Relaxed point defects in Se2Tl2Ca (R-3m)

Each is one defect in a periodic cell, named by the atoms that it adds and removes. Nearby atoms may have rearranged, and its site needn't be the most stable one. Unless it was free, the lattice is the bulk crystal's, which may come from another functional.

Na in place of one Ca atom (Ca9NaSe20Tl20, charge +1), relaxed in r2SCAN+rVV10:
50
Lattice="-10.6221 3.6796 0 -4.2488 -4.9061 -9.482 -6.3732 -6.1327 9.482" pbc="T T T"
Se -12.704 -2.488 -7.809
Se -8.626 -2.376 -7.798
Se -6.028 -5.336 -7.652
Tl -10.705 -3.72 -6.057
Tl -12.733 -0.108 -6.058
Tl -14.758 -3.601 -6.041
Tl -6.967 -3.378 -5.565
Tl -16.928 -4.891 -3.492
Tl -10.578 -1.305 -3.502
Tl -12.71 -5.044 -3.404
Tl -14.87 -1.122 -3.449
Tl -8.641 -5.088 -3.3
Tl -6.271 -1.096 -3.295
Se -19.054 -6.042 -1.77
Se -12.748 -2.53 -1.753
Se -10.591 1.107 -1.79
Se -14.881 -6.176 -1.707
Se -6.297 -6.107 -1.701
Se -8.458 -2.508 -1.727
Se -4.156 -2.392 -1.566
Se -10.676 -6.235 -1.451
Ca -12.664 -0.134 -0.159
Ca -8.348 -7.337 -0.11
Ca -12.859 -7.457 0.015
Ca -17.058 -7.294 0
Ca -14.836 -3.705 -0.009
Ca -10.614 -3.687 0.019
Ca -6.337 -3.678 -0.007
Ca -8.49 -0.013 -0.022
Ca -4.207 0.127 -0.021
Se -14.801 -1.183 1.628
Se -12.73 -4.95 1.712
Se -8.51 -4.966 1.663
Se -17.023 -4.849 1.681
Se -6.318 -1.254 1.652
Se -10.628 -1.18 1.657
Se -11.17 -9.338 1.874
Tl -10.645 -6.27 3.344
Tl -4.141 -2.363 3.316
Tl -6.334 -6.061 3.438
Tl -8.497 -2.478 3.406
Tl -12.734 -2.431 3.438
Tl -14.93 -6.063 3.458
Tl -8.455 -7.376 6.022
Tl -14.837 -3.656 6.039
Tl -10.639 -3.744 6.005
Tl -6.323 -3.6 6.04
Se -8.488 -4.856 7.662
Se -12.743 -4.836 7.873
Na -16.828 -2.562 9.129

Na in place of one Ca atom (Ca18NaSe38Tl38, charge -1), relaxed in r2SCAN+rVV10:
95
Lattice="6.3732 8.5857 9.482 4.2488 -9.8122 9.482 10.6221 -1.2265 -9.482" pbc="T T T"
Tl 12.745 -4.908 -3.437
Tl 6.375 -1.223 -3.439
Tl 10.621 -1.228 -3.442
Tl 12.749 2.449 -3.442
Se 10.623 -6.126 -1.667
Se 8.499 -2.455 -1.676
Se 12.748 -2.453 -1.677
Se 6.379 1.225 -1.67
Se 10.62 1.226 -1.678
Se 14.866 1.22 -1.673
Ca 12.76 -7.377 0.001
Ca 6.369 -3.683 -0.007
Ca 10.623 -3.681 -0.003
Ca 14.876 -3.681 -0.005
Ca 4.229 0 -0.003
Ca 8.495 0.002 -0.005
Ca 12.749 0.003 -0.007
Ca 10.623 3.687 -0.009
Ca 14.882 3.7 -0.012
Se 12.739 2.455 1.648
Se 10.622 -8.583 1.676
Se 14.872 -8.533 1.712
Se 8.495 -4.903 1.673
Se 12.751 -4.894 1.656
Se 2.168 -1.252 1.7
Se 6.38 -1.235 1.652
Se 10.622 -1.223 1.665
Se 14.87 -1.227 1.671
Se 4.252 2.453 1.68
Se 8.503 2.457 1.672
Se 16.994 2.454 1.67
Se 14.831 6.108 1.699
Tl 12.772 -9.832 3.408
Tl 6.358 -6.135 3.436
Tl 10.633 -6.134 3.424
Tl 14.87 -6.133 3.43
Tl 4.246 -2.451 3.424
Tl 12.746 -2.461 3.421
Tl 17.003 -2.46 3.438
Tl 8.488 -2.449 3.42
Tl 2.097 1.205 3.409
Tl 6.371 1.215 3.423
Tl 10.636 1.237 3.418
Tl 14.866 1.239 3.42
Tl 8.504 4.92 3.438
Tl 12.756 4.906 3.424
Tl 16.997 4.936 3.404
Tl 12.742 -7.373 6.039
Tl 4.242 0.007 6.039
Tl 6.375 3.681 6.046
Tl 14.888 3.682 6.041
Tl 4.249 -7.388 6.072
Tl 8.491 -7.357 6.053
Tl 6.379 -3.691 6.057
Tl 10.61 -3.689 6.059
Tl 14.873 -3.668 6.054
Tl 19.147 -3.658 6.067
Tl 8.499 0.009 6.056
Tl 12.758 -0.004 6.057
Tl 16.999 0 6.053
Tl 10.614 3.681 6.053
Tl 8.476 7.381 6.068
Se 6.415 -8.56 7.777
Se 4.251 -4.906 7.807
Se 8.507 -4.907 7.829
Se 12.742 -4.909 7.805
Se 16.993 -4.906 7.797
Se 6.375 -1.225 7.806
Se 10.623 -1.229 7.812
Se 14.865 -1.217 7.825
Se 19.077 -1.2 7.776
Se 8.495 2.441 7.821
Se 12.751 2.45 7.805
Se 6.374 6.082 7.763
Se 10.624 6.13 7.801
Ca 6.363 -6.152 9.488
Ca 10.622 -6.139 9.487
Ca 8.497 -2.455 9.485
Ca 12.751 -2.454 9.483
Ca 17.017 -2.452 9.48
Ca 6.369 1.23 9.482
Ca 10.622 1.229 9.481
Ca 14.877 1.23 9.485
Ca 8.486 4.924 9.476
Se 14.867 -3.676 11.148
Se 10.622 3.674 11.144
Se 6.38 -3.672 11.15
Se 10.625 -3.678 11.156
Se 8.497 0.001 11.155
Se 12.747 0.003 11.154
Tl 8.496 -4.902 12.919
Tl 10.624 -1.224 12.92
Tl 14.871 -1.229 12.916
Tl 8.5 2.456 12.914
Na 10.622 -1.226 18.958
